Relaxed crystal structures

Pb16PdZr15O48 (R3), relaxed in HSE06:
{"group": "R3", "cell": {"a": 11.72, "c": 29.142}, "sites": [["Pd", "3a", 0, 0, 0.0031], ["Zr", "3a", 0, 0, 0.2581], ["Zr", "3a", 0, 0, 0.5089], ["Zr", "3a", 0, 0, 0.7575], ["Zr", "9b", 0.5, -0.0006, 0.008], ["Zr", "9b", 0.4999, -0.0004, 0.258], ["Zr", "9b", 0.4995, -0.0003, 0.5075], ["Zr", "9b", 0.5007, 0.0008, 0.7579], ["Pb", "3a", 0, 0, 0.1451], ["Pb", "3a", 0, 0, 0.3964], ["Pb", "3a", 0, 0, 0.6464], ["Pb", "3a", 0, 0, 0.8954], ["Pb", "9b", 0.5034, 0.0049, 0.1459], ["Pb", "9b", 0.505, 0.0118, 0.3943], ["Pb", "9b", 0.4932, -0.0113, 0.6462], ["Pb", "9b", 0.4986, -0.0035, 0.8963], ["O", "9b", 0.0725, 0.1657, 0.0398], ["O", "9b", 0.5757, 0.1748, 0.0404], ["O", "9b", 0.0771, 0.676, 0.0413], ["O", "9b", 0.582, 0.6771, 0.0408], ["O", "9b", 0.0792, 0.1759, 0.5415], ["O", "9b", 0.5757, 0.1747, 0.5409], ["O", "9b", 0.0793, 0.674, 0.5417], ["O", "9b", 0.575, 0.6758, 0.541], ["O", "9b", 0.1567, 0.086, 0.9603], ["O", "9b", 0.6591, 0.0885, 0.958], ["O", "9b", 0.1577, 0.5889, 0.9575], ["O", "9b", 0.6581, 0.5898, 0.9572], ["O", "9b", 0.1589, 0.0885, 0.4576], ["O", "9b", 0.659, 0.0908, 0.4579], ["O", "9b", 0.1589, 0.5912, 0.458], ["O", "9b", 0.6582, 0.5891, 0.4574]]}

Pb16HgZr15O48 (P1), relaxed in HSE06:
{"group": "P1", "cell": {"a": 11.854, "b": 11.954, "c": 11.81, "alpha": 59.64, "beta": 59.79, "gamma": 58.97}, "sites": [["Hg", "1a", 0.0056, 0.0008, 0.0015], ["Zr", "1a", 0.498, 0.008, 0.0122], ["Zr", "1a", 0.0085, 0.5098, -0.0012], ["Zr", "1a", 0.0067, 0.0083, 0.5079], ["Zr", "1a", 0.5045, 0.5115, 0.0091], ["Zr", "1a", 0.5108, 0.0146, 0.4974], ["Zr", "1a", -0.0016, 0.5113, 0.5068], ["Zr", "1a", 0.5084, 0.5017, 0.5108], ["Zr", "1a", 0.26, 0.2575, 0.2536], ["Zr", "1a", 0.7488, 0.2614, 0.263], ["Zr", "1a", 0.258, 0.7624, 0.2474], ["Zr", "1a", 0.2596, 0.2654, 0.7539], ["Zr", "1a", 0.7449, 0.7484, 0.2688], ["Zr", "1a", 0.7619, 0.2595, 0.7464], ["Zr", "1a", 0.249, 0.7552, 0.7623], ["Zr", "1a", 0.7601, 0.7484, 0.7581], ["Pb", "1a", 0.1177, 0.1537, 0.1536], ["Pb", "1a", 0.6476, 0.161, 0.1154], ["Pb", "1a", 0.1235, 0.6549, 0.1447], ["Pb", "1a", 0.1404, 0.1609, 0.6404], ["Pb", "1a", 0.6453, 0.6392, 0.1438], ["Pb", "1a", 0.6513, 0.1078, 0.6644], ["Pb", "1a", 0.156, 0.6529, 0.6125], ["Pb", "1a", 0.6112, 0.6629, 0.6504], ["Pb", "1a", 0.3622, 0.4112, 0.3992], ["Pb", "1a", 0.908, 0.3961, 0.3644], ["Pb", "1a", 0.3857, 0.8952, 0.4052], ["Pb", "1a", 0.4049, 0.3925, 0.8916], ["Pb", "1a", 0.8962, 0.8948, 0.3938], ["Pb", "1a", 0.905, 0.3609, 0.9027], ["Pb", "1a", 0.4026, 0.9112, 0.8617], ["Pb", "1a", 0.8655, 0.8861, 0.9153], ["O", "1a", 0.1099, 0.1797, 0.8407], ["O", "1a", 0.6363, 0.1166, 0.8665], ["O", "1a", 0.1208, 0.6333, 0.8926], ["O", "1a", 0.1313, 0.1211, 0.366], ["O", "1a", 0.624, 0.631, 0.8664], ["O", "1a", 0.6384, 0.1235, 0.3726], ["O", "1a", 0.1217, 0.6303, 0.3584], ["O", "1a", 0.5977, 0.6477, 0.367], ["O", "1a", 0.868, 0.1329, 0.1052], ["O", "1a", 0.3798, 0.1281, 0.1292], ["O", "1a", 0.8571, 0.5899, 0.1608], ["O", "1a", 0.8648, 0.1313, 0.6247], ["O", "1a", 0.3663, 0.6307, 0.1277], ["O", "1a", 0.3737, 0.1122, 0.6428], ["O", "1a", 0.8795, 0.6337, 0.6251], ["O", "1a", 0.3558, 0.6247, 0.6343], ["O", "1a", 0.1116, 0.8776, 0.1359], ["O", "1a", 0.6475, 0.8563, 0.1071], ["O", "1a", 0.1188, 0.3586, 0.1373], ["O", "1a", 0.1289, 0.8654, 0.6292], ["O", "1a", 0.6324, 0.3621, 0.1267], ["O", "1a", 0.6191, 0.8625, 0.6327], ["O", "1a", 0.1594, 0.3751, 0.5901], ["O", "1a", 0.6242, 0.3845, 0.6381], ["O", "1a", 0.8904, 0.8285, 0.1219], ["O", "1a", 0.3812, 0.8748, 0.1255], ["O", "1a", 0.896, 0.3539, 0.1109], ["O", "1a", 0.8594, 0.8948, 0.6167], ["O", "1a", 0.3756, 0.3814, 0.1162], ["O", "1a", 0.3879, 0.8609, 0.619], ["O", "1a", 0.8984, 0.3576, 0.6427], ["O", "1a", 0.3884, 0.376, 0.606], ["O", "1a", 0.1376, 0.8772, 0.8844], ["O", "1a", 0.6093, 0.8954, 0.8583], ["O", "1a", 0.1186, 0.3989, 0.8615], ["O", "1a", 0.1131, 0.8612, 0.3946], ["O", "1a", 0.6225, 0.3537, 0.8974], ["O", "1a", 0.6121, 0.8819, 0.3755], ["O", "1a", 0.1105, 0.3816, 0.3717], ["O", "1a", 0.6347, 0.3905, 0.3673], ["O", "1a", 0.8738, 0.0968, 0.8925], ["O", "1a", 0.3728, 0.1212, 0.8819], ["O", "1a", 0.8594, 0.6361, 0.898], ["O", "1a", 0.8964, 0.1125, 0.3592], ["O", "1a", 0.3964, 0.6079, 0.8635], ["O", "1a", 0.3679, 0.1199, 0.3903], ["O", "1a", 0.8633, 0.6041, 0.3939], ["O", "1a", 0.356, 0.6156, 0.3913]]}

Pb16PtZr16O47 (P1), relaxed in HSE06:
{"group": "P1", "cell": {"a": 12.015, "b": 12.065, "c": 11.773, "alpha": 59.98, "beta": 60.03, "gamma": 58.21}, "sites": [["Zr", "1a", 0.987, 0.987, 0.029], ["Zr", "1a", 0.5218, 0.0212, -0.0079], ["Zr", "1a", 0.0167, 0.5009, 0.0101], ["Zr", "1a", 0.0189, 0.0102, 0.5083], ["Zr", "1a", 0.5242, 0.5188, -0.0053], ["Zr", "1a", 0.5052, 0.0166, 0.5127], ["Zr", "1a", 0.0274, 0.5184, 0.4942], ["Zr", "1a", 0.5169, 0.5209, 0.5008], ["Zr", "1a", 0.2617, 0.2647, 0.2569], ["Zr", "1a", 0.7742, 0.2684, 0.2412], ["Zr", "1a", 0.2592, 0.7646, 0.2563], ["Zr", "1a", 0.2867, 0.2798, 0.7341], ["Zr", "1a", 0.7618, 0.751, 0.2612], ["Zr", "1a", 0.7639, 0.2538, 0.7644], ["Zr", "1a", 0.2732, 0.7682, 0.7466], ["Zr", "1a", 0.7602, 0.7754, 0.753], ["Pb", "1a", 0.1681, 0.1235, 0.1559], ["Pb", "1a", 0.6262, 0.1587, 0.1627], ["Pb", "1a", 0.1768, 0.6439, 0.1184], ["Pb", "1a", 0.1216, 0.1674, 0.6772], ["Pb", "1a", 0.6494, 0.6669, 0.1271], ["Pb", "1a", 0.6666, 0.1719, 0.6029], ["Pb", "1a", 0.1493, 0.6347, 0.6649], ["Pb", "1a", 0.6652, 0.6651, 0.6151], ["Pb", "1a", 0.4182, 0.4153, 0.3665], ["Pb", "1a", 0.9039, 0.3853, 0.4169], ["Pb", "1a", 0.4175, 0.9099, 0.3648], ["Pb", "1a", 0.4088, 0.398, 0.897], ["Pb", "1a", 0.8881, 0.9186, 0.3932], ["Pb", "1a", 0.8879, 0.4395, 0.8524], ["Pb", "1a", 0.3457, 0.9414, 0.9026], ["Pb", "1a", 0.9282, 0.8595, 0.8835], ["Pt", "1a", 0.0956, 0.1687, 0.9317], ["O", "1a", 0.6285, 0.1425, 0.8794], ["O", "1a", 0.117, 0.6443, 0.8731], ["O", "1a", 0.1313, 0.1334, 0.3728], ["O", "1a", 0.6489, 0.6232, 0.8734], ["O", "1a", 0.6274, 0.1299, 0.3745], ["O", "1a", 0.1392, 0.6336, 0.3731], ["O", "1a", 0.6401, 0.6277, 0.3666], ["O", "1a", 0.867, 0.1115, 0.1528], ["O", "1a", 0.3696, 0.1233, 0.1367], ["O", "1a", 0.8656, 0.6432, 0.1144], ["O", "1a", 0.8706, 0.1366, 0.6243], ["O", "1a", 0.3767, 0.6219, 0.1344], ["O", "1a", 0.3727, 0.1373, 0.6315], ["O", "1a", 0.8744, 0.6237, 0.6344], ["O", "1a", 0.3733, 0.6292, 0.6363], ["O", "1a", 0.1358, 0.8536, 0.128], ["O", "1a", 0.6098, 0.8715, 0.151], ["O", "1a", 0.1387, 0.3737, 0.1283], ["O", "1a", 0.1266, 0.8731, 0.6407], ["O", "1a", 0.6304, 0.3682, 0.134], ["O", "1a", 0.643, 0.8695, 0.6226], ["O", "1a", 0.1361, 0.38, 0.6285], ["O", "1a", 0.642, 0.3728, 0.6207], ["O", "1a", 0.8742, 0.8705, 0.1272], ["O", "1a", 0.3604, 0.9012, 0.1141], ["O", "1a", 0.8889, 0.3833, 0.1124], ["O", "1a", 0.885, 0.8838, 0.6199], ["O", "1a", 0.3915, 0.37, 0.1214], ["O", "1a", 0.385, 0.8834, 0.6291], ["O", "1a", 0.896, 0.3642, 0.6294], ["O", "1a", 0.3937, 0.3982, 0.6], ["O", "1a", 0.1206, 0.8662, 0.8921], ["O", "1a", 0.6411, 0.8688, 0.8972], ["O", "1a", 0.1489, 0.406, 0.8545], ["O", "1a", 0.1186, 0.8983, 0.3668], ["O", "1a", 0.6222, 0.387, 0.8763], ["O", "1a", 0.6228, 0.8669, 0.3922], ["O", "1a", 0.1246, 0.3818, 0.3816], ["O", "1a", 0.6295, 0.3758, 0.3789], ["O", "1a", 0.8894, 0.1147, 0.879], ["O", "1a", 0.4019, 0.1281, 0.8634], ["O", "1a", 0.8937, 0.6199, 0.8648], ["O", "1a", 0.8706, 0.124, 0.3898], ["O", "1a", 0.3733, 0.619, 0.894], ["O", "1a", 0.3988, 0.1143, 0.3669], ["O", "1a", 0.8741, 0.6139, 0.3951], ["O", "1a", 0.3962, 0.6273, 0.3633]]}

Pb12HgZr11O36 (P1), relaxed in HSE06:
{"group": "P1", "cell": {"a": 10.115, "b": 10.182, "c": 10.378, "alpha": 79.79, "beta": 80.12, "gamma": 119.32}, "sites": [["Hg", "1a", 0.9966, 0.996, 0.0121], ["Zr", "1a", 0.1576, 0.8213, 0.5224], ["Zr", "1a", 0.3294, 0.6649, 0.0252], ["Zr", "1a", 0.4912, 0.4904, 0.522], ["Zr", "1a", 0.6624, 0.3284, 0.025], ["Zr", "1a", 0.8261, 0.156, 0.5237], ["Zr", "1a", 0.7356, 0.7324, 0.7655], ["Zr", "1a", 0.9075, 0.5673, 0.2751], ["Zr", "1a", 0.0798, 0.4097, 0.774], ["Zr", "1a", 0.2471, 0.2441, 0.2776], ["Zr", "1a", 0.411, 0.078, 0.7748], ["Zr", "1a", 0.5759, 0.9122, 0.2743], ["Pb", "1a", 0.853, 0.843, 0.4269], ["Pb", "1a", 0.0216, 0.6967, 0.9315], ["Pb", "1a", 0.184, 0.5094, 0.4374], ["Pb", "1a", 0.3501, 0.3579, 0.9467], ["Pb", "1a", 0.518, 0.1855, 0.4402], ["Pb", "1a", 0.6916, 0.0323, 0.9336], ["Pb", "1a", 0.0919, 0.0836, 0.6775], ["Pb", "1a", 0.2634, 0.9331, 0.185], ["Pb", "1a", 0.4372, 0.7727, 0.689], ["Pb", "1a", 0.608, 0.6137, 0.1836], ["Pb", "1a", 0.7784, 0.4352, 0.6861], ["Pb", "1a", 0.9521, 0.2634, 0.181], ["O", "1a", 0.1313, 0.1772, 0.1346], ["O", "1a", 0.277, 0.971, 0.6285], ["O", "1a", 0.4637, 0.8168, 0.1211], ["O", "1a", 0.6214, 0.6435, 0.617], ["O", "1a", 0.7933, 0.479, 0.1232], ["O", "1a", 0.9527, 0.2998, 0.6294], ["O", "1a", 0.7799, 0.9319, 0.1199], ["O", "1a", 0.9336, 0.7595, 0.6112], ["O", "1a", 0.1135, 0.616, 0.1278], ["O", "1a", 0.2737, 0.4408, 0.6237], ["O", "1a", 0.4446, 0.2738, 0.1276], ["O", "1a", 0.6, 0.0955, 0.6267], ["O", "1a", 0.9866, 0.805, 0.1164], ["O", "1a", 0.1343, 0.6189, 0.6295], ["O", "1a", 0.3283, 0.477, 0.1277], ["O", "1a", 0.4766, 0.2896, 0.623], ["O", "1a", 0.6511, 0.1271, 0.12], ["O", "1a", 0.8148, 0.9584, 0.6184], ["O", "1a", 0.2073, 0.0596, 0.8832], ["O", "1a", 0.379, 0.8941, 0.3759], ["O", "1a", 0.5413, 0.7268, 0.8684], ["O", "1a", 0.7153, 0.5684, 0.3725], ["O", "1a", 0.8734, 0.385, 0.8726], ["O", "1a", 0.0508, 0.2423, 0.3785], ["O", "1a", 0.0136, 0.1814, 0.8827], ["O", "1a", 0.1899, 0.0251, 0.3772], ["O", "1a", 0.3526, 0.8566, 0.8722], ["O", "1a", 0.5244, 0.6934, 0.3701], ["O", "1a", 0.6887, 0.5173, 0.8708], ["O", "1a", 0.8489, 0.3588, 0.3862], ["O", "1a", 0.9044, 0.8561, 0.8446], ["O", "1a", 0.0611, 0.7111, 0.3683], ["O", "1a", 0.2204, 0.5326, 0.881], ["O", "1a", 0.3981, 0.3786, 0.3756], ["O", "1a", 0.5563, 0.1979, 0.8775], ["O", "1a", 0.7319, 0.0435, 0.3694]]}

Pb16HgZr15O48 (R3), relaxed in HSE06:
{"group": "R3", "cell": {"a": 11.726, "c": 29.193}, "sites": [["Pb", "3a", 0, 0, 0], ["Pb", "3a", 0, 0, 0.2433], ["Pb", "3a", 0, 0, 0.4973], ["Pb", "3a", 0, 0, 0.7431], ["Pb", "9b", 0.0018, 0.5043, 0.0001], ["Pb", "9b", 0.1511, 0.8083, 0.587], ["Pb", "9b", 0.166, 0.8262, 0.0871], ["Pb", "9b", 0.1716, 0.8171, 0.8378], ["Hg", "3a", 0, 0, 0.1246], ["Zr", "3a", 0, 0, 0.386], ["Zr", "3a", 0, 0, 0.6347], ["Zr", "3a", 0, 0, 0.8879], ["Zr", "9b", 0.0017, 0.5026, 0.3882], ["Zr", "9b", 0.1625, 0.3353, 0.9719], ["Zr", "9b", 0.1632, 0.3388, 0.2198], ["Zr", "9b", 0.1658, 0.8264, 0.4722], ["O", "9b", 0.0044, 0.2371, 0.267], ["O", "9b", 0.0073, 0.7276, 0.2721], ["O", "9b", 0.0083, 0.7704, 0.0235], ["O", "9b", 0.0134, 0.774, 0.5223], ["O", "9b", 0.016, 0.7255, 0.7742], ["O", "9b", 0.0419, 0.8899, 0.6879], ["O", "9b", 0.0497, 0.8829, 0.1889], ["O", "9b", 0.0615, 0.3943, 0.6847], ["O", "9b", 0.0667, 0.3978, 0.1785], ["O", "9b", 0.0735, 0.164, 0.4358], ["O", "9b", 0.0779, 0.1569, 0.9395], ["O", "9b", 0.1607, 0.4853, 0.4322], ["O", "9b", 0.1731, 0.1003, 0.3523], ["O", "9b", 0.174, 0.0677, 0.6034], ["O", "9b", 0.1772, 0.1038, 0.8568], ["O", "9b", 0.1808, 0.4615, 0.7717]]}

Pb15Zr16O45(TeO3) (P1), relaxed in r2SCAN:
{"group": "P1", "cell": {"a": 11.847, "b": 11.865, "c": 11.842, "alpha": 59.29, "beta": 59.68, "gamma": 59.6}, "sites": [["Te", "1a", 0.9358, 0.8828, 0.8716], ["Zr", "1a", 0.0022, 0.0097, 0.0139], ["Zr", "1a", 0.5112, 0.0058, 0.0067], ["Zr", "1a", 0.004, 0.5095, 0.0117], ["Zr", "1a", 0.008, 0.0047, 0.5157], ["Zr", "1a", 0.5067, 0.512, 0.0065], ["Zr", "1a", 0.5077, 0.0077, 0.5076], ["Zr", "1a", 0.0059, 0.5105, 0.5066], ["Zr", "1a", 0.5071, 0.5075, 0.5106], ["Zr", "1a", 0.2544, 0.2608, 0.2572], ["Zr", "1a", 0.7591, 0.2593, 0.2587], ["Zr", "1a", 0.258, 0.7587, 0.2567], ["Zr", "1a", 0.2546, 0.2591, 0.761], ["Zr", "1a", 0.7646, 0.7619, 0.2522], ["Zr", "1a", 0.76, 0.2539, 0.7587], ["Zr", "1a", 0.271, 0.7506, 0.7457], ["Zr", "1a", 0.7556, 0.7603, 0.7594], ["Pb", "1a", 0.1418, 0.1371, 0.1536], ["Pb", "1a", 0.6283, 0.1594, 0.1479], ["Pb", "1a", 0.14, 0.6519, 0.1426], ["Pb", "1a", 0.1446, 0.1543, 0.6387], ["Pb", "1a", 0.6427, 0.645, 0.1524], ["Pb", "1a", 0.6425, 0.1498, 0.6414], ["Pb", "1a", 0.1404, 0.6479, 0.6379], ["Pb", "1a", 0.6518, 0.6492, 0.6327], ["Pb", "1a", 0.3936, 0.3917, 0.3998], ["Pb", "1a", 0.8898, 0.3881, 0.4025], ["Pb", "1a", 0.4039, 0.899, 0.3749], ["Pb", "1a", 0.4023, 0.3847, 0.8966], ["Pb", "1a", 0.8914, 0.8968, 0.3938], ["Pb", "1a", 0.887, 0.4031, 0.8955], ["Pb", "1a", 0.3886, 0.8983, 0.8969], ["O", "1a", 0.1139, 0.1423, 0.8595], ["O", "1a", 0.6164, 0.1414, 0.8622], ["O", "1a", 0.0859, 0.6736, 0.8592], ["O", "1a", 0.1119, 0.1466, 0.3623], ["O", "1a", 0.6154, 0.6439, 0.8654], ["O", "1a", 0.6157, 0.1443, 0.3629], ["O", "1a", 0.1089, 0.6505, 0.3621], ["O", "1a", 0.6097, 0.643, 0.374], ["O", "1a", 0.8706, 0.1273, 0.1318], ["O", "1a", 0.3667, 0.1139, 0.1421], ["O", "1a", 0.8659, 0.6057, 0.1562], ["O", "1a", 0.8614, 0.1462, 0.6122], ["O", "1a", 0.3658, 0.6142, 0.1434], ["O", "1a", 0.3692, 0.1165, 0.6397], ["O", "1a", 0.8709, 0.6113, 0.6468], ["O", "1a", 0.3594, 0.599, 0.6596], ["O", "1a", 0.1575, 0.873, 0.0976], ["O", "1a", 0.6303, 0.8662, 0.1307], ["O", "1a", 0.1512, 0.3771, 0.1037], ["O", "1a", 0.1716, 0.862, 0.5882], ["O", "1a", 0.6424, 0.372, 0.1156], ["O", "1a", 0.6513, 0.8668, 0.6078], ["O", "1a", 0.15, 0.368, 0.6066], ["O", "1a", 0.6361, 0.3744, 0.6245], ["O", "1a", 0.9058, 0.8559, 0.1585], ["O", "1a", 0.3975, 0.8606, 0.1163], ["O", "1a", 0.8955, 0.3664, 0.12], ["O", "1a", 0.9005, 0.8601, 0.616], ["O", "1a", 0.4018, 0.3554, 0.122], ["O", "1a", 0.3983, 0.8599, 0.6247], ["O", "1a", 0.8995, 0.3571, 0.6278], ["O", "1a", 0.3963, 0.3581, 0.6185], ["O", "1a", 0.108, 0.8753, 0.8742], ["O", "1a", 0.6184, 0.896, 0.8623], ["O", "1a", 0.1161, 0.4012, 0.8599], ["O", "1a", 0.119, 0.8994, 0.3561], ["O", "1a", 0.6252, 0.3793, 0.8752], ["O", "1a", 0.6177, 0.8875, 0.3695], ["O", "1a", 0.1149, 0.3929, 0.3658], ["O", "1a", 0.6199, 0.3899, 0.3712], ["O", "1a", 0.8765, 0.0838, 0.8874], ["O", "1a", 0.3609, 0.1143, 0.896], ["O", "1a", 0.8574, 0.6162, 0.8994], ["O", "1a", 0.8681, 0.1132, 0.3898], ["O", "1a", 0.3643, 0.6089, 0.8937], ["O", "1a", 0.3679, 0.1159, 0.3892], ["O", "1a", 0.8537, 0.6125, 0.4069], ["O", "1a", 0.3601, 0.6158, 0.3977]]}

Pb15Zr16PoO48 (P1), relaxed in r2SCAN:
{"group": "P1", "cell": {"a": 11.857, "b": 11.876, "c": 11.844, "alpha": 59.32, "beta": 59.63, "gamma": 59.56}, "sites": [["Po", "1a", 0.9248, 0.8858, 0.8712], ["Zr", "1a", 0.0029, 0.0099, 0.0128], ["Zr", "1a", 0.5113, 0.0063, 0.0065], ["Zr", "1a", 0.0046, 0.508, 0.0126], ["Zr", "1a", 0.0083, 0.0044, 0.5155], ["Zr", "1a", 0.5065, 0.5117, 0.0072], ["Zr", "1a", 0.5077, 0.0076, 0.5076], ["Zr", "1a", 0.0064, 0.5108, 0.5061], ["Zr", "1a", 0.5065, 0.5085, 0.5103], ["Zr", "1a", 0.2558, 0.2607, 0.2567], ["Zr", "1a", 0.7592, 0.2594, 0.2584], ["Zr", "1a", 0.258, 0.7583, 0.2576], ["Zr", "1a", 0.2554, 0.2585, 0.761], ["Zr", "1a", 0.7647, 0.7606, 0.254], ["Zr", "1a", 0.7592, 0.2563, 0.7585], ["Zr", "1a", 0.2688, 0.7532, 0.7465], ["Zr", "1a", 0.7553, 0.7598, 0.7589], ["Pb", "1a", 0.1428, 0.1356, 0.1545], ["Pb", "1a", 0.6308, 0.1582, 0.1474], ["Pb", "1a", 0.1397, 0.6541, 0.1412], ["Pb", "1a", 0.1455, 0.154, 0.6389], ["Pb", "1a", 0.6433, 0.6458, 0.1515], ["Pb", "1a", 0.6434, 0.1523, 0.6394], ["Pb", "1a", 0.1411, 0.645, 0.6409], ["Pb", "1a", 0.6515, 0.6489, 0.6334], ["Pb", "1a", 0.3944, 0.3906, 0.4006], ["Pb", "1a", 0.8935, 0.3837, 0.4034], ["Pb", "1a", 0.4045, 0.8991, 0.3746], ["Pb", "1a", 0.4008, 0.3894, 0.8945], ["Pb", "1a", 0.8913, 0.8978, 0.393], ["Pb", "1a", 0.8887, 0.4034, 0.8941], ["Pb", "1a", 0.3883, 0.897, 0.8993], ["O", "1a", 0.1159, 0.1414, 0.8608], ["O", "1a", 0.6256, 0.1332, 0.8628], ["O", "1a", 0.0873, 0.6701, 0.859], ["O", "1a", 0.1111, 0.1475, 0.3619], ["O", "1a", 0.6146, 0.6441, 0.8648], ["O", "1a", 0.6149, 0.1449, 0.363], ["O", "1a", 0.1099, 0.6502, 0.3623], ["O", "1a", 0.6106, 0.6422, 0.3754], ["O", "1a", 0.8706, 0.1255, 0.1338], ["O", "1a", 0.367, 0.1133, 0.1431], ["O", "1a", 0.8657, 0.6072, 0.1546], ["O", "1a", 0.8625, 0.1503, 0.6084], ["O", "1a", 0.3664, 0.6161, 0.1421], ["O", "1a", 0.3687, 0.1181, 0.6383], ["O", "1a", 0.871, 0.6105, 0.6475], ["O", "1a", 0.359, 0.5995, 0.6601], ["O", "1a", 0.1572, 0.8723, 0.0984], ["O", "1a", 0.629, 0.8652, 0.1321], ["O", "1a", 0.1517, 0.377, 0.104], ["O", "1a", 0.1709, 0.8627, 0.5891], ["O", "1a", 0.6432, 0.3719, 0.1149], ["O", "1a", 0.6513, 0.867, 0.6077], ["O", "1a", 0.1483, 0.3678, 0.6084], ["O", "1a", 0.6315, 0.372, 0.6284], ["O", "1a", 0.9052, 0.8565, 0.1564], ["O", "1a", 0.3955, 0.8626, 0.1162], ["O", "1a", 0.8957, 0.3659, 0.12], ["O", "1a", 0.8997, 0.8607, 0.6168], ["O", "1a", 0.4018, 0.356, 0.1226], ["O", "1a", 0.3984, 0.8598, 0.6257], ["O", "1a", 0.8973, 0.3602, 0.6259], ["O", "1a", 0.3943, 0.3602, 0.6174], ["O", "1a", 0.1087, 0.877, 0.8736], ["O", "1a", 0.6206, 0.8918, 0.8661], ["O", "1a", 0.1161, 0.401, 0.8596], ["O", "1a", 0.1185, 0.9006, 0.3559], ["O", "1a", 0.623, 0.3819, 0.8737], ["O", "1a", 0.6172, 0.8888, 0.3689], ["O", "1a", 0.1149, 0.3912, 0.3673], ["O", "1a", 0.6197, 0.3886, 0.3726], ["O", "1a", 0.8743, 0.0919, 0.8882], ["O", "1a", 0.3645, 0.1149, 0.8937], ["O", "1a", 0.8577, 0.6167, 0.8991], ["O", "1a", 0.8668, 0.1133, 0.3906], ["O", "1a", 0.3628, 0.6087, 0.8945], ["O", "1a", 0.3667, 0.1155, 0.3905], ["O", "1a", 0.8549, 0.6144, 0.4061], ["O", "1a", 0.3615, 0.6166, 0.3966]]}

Pb15Zr16PoO48 (Cm), relaxed in r2SCAN:
{"group": "Cm", "cell": {"a": 16.669, "b": 16.575, "c": 11.745, "beta": 134.61}, "sites": [["Pb", "2a", 0, 0, 0], ["Pb", "2a", -0.0011, 0, 0.4988], ["Pb", "2a", 0.2463, 0, 0.5273], ["Pb", "2a", 0.2563, 0, 0.03], ["Pb", "2a", 0.5025, 0, 0.5034], ["Pb", "2a", 0.7481, 0, 0.0374], ["Pb", "2a", 0.7516, 0, 0.5411], ["Pb", "4b", 0.0003, 0.2506, 0.5025], ["Pb", "4b", 0.2466, 0.2519, 0.0284], ["Pb", "4b", 0.2511, 0.252, 0.522], ["Pb", "4b", 0.5004, 0.2616, 0.0059], ["Zr", "4b", 0.2293, 0.3735, 0.7505], ["Zr", "4b", 0.2312, 0.1257, 0.2485], ["Zr", "4b", 0.2276, 0.3773, 0.2504], ["Zr", "4b", 0.2298, 0.1241, 0.7453], ["Zr", "4b", 0.4755, 0.1227, 0.7368], ["Zr", "4b", 0.4777, 0.3737, 0.2402], ["Zr", "4b", 0.4805, 0.374, 0.7397], ["Zr", "4b", 0.4823, 0.1249, 0.2434], ["Po", "2a", 0.4801, 0, 0.9908], ["O", "2a", 0.1979, 0, 0.6892], ["O", "2a", 0.214, 0, 0.2292], ["O", "2a", 0.4426, 0, 0.682], ["O", "2a", 0.4635, 0, 0.2569], ["O", "2a", 0.7074, 0, 0.7038], ["O", "2a", 0.751, 0, 0.2593], ["O", "2a", 0.9536, 0, 0.7267], ["O", "2a", 0.9601, 0, 0.2447], ["O", "4b", 0.0702, 0.4021, 0.9844], ["O", "4b", 0.0741, 0.119, 0.9842], ["O", "4b", 0.0743, 0.1278, 0.4829], ["O", "4b", 0.0764, 0.3728, 0.4854], ["O", "4b", 0.1039, 0.1358, 0.2503], ["O", "4b", 0.1095, 0.1217, 0.7585], ["O", "4b", 0.1068, 0.375, 0.759], ["O", "4b", 0.1139, 0.3585, 0.269], ["O", "4b", 0.1991, 0.2515, 0.1818], ["O", "4b", 0.2141, 0.2486, 0.7202], ["O", "4b", 0.3206, 0.3715, 0.1897], ["O", "4b", 0.3206, 0.1244, 0.685], ["O", "4b", 0.3243, 0.1245, 0.1933], ["O", "4b", 0.327, 0.3763, 0.6993], ["O", "4b", 0.3563, 0.1441, 0.4849], ["O", "4b", 0.3574, 0.3584, 0.4886], ["O", "4b", 0.3652, 0.1046, 0.9879], ["O", "4b", 0.3595, 0.3771, 0.9881], ["O", "4b", 0.4525, 0.2484, 0.231], ["O", "4b", 0.4738, 0.2487, 0.7658]]}
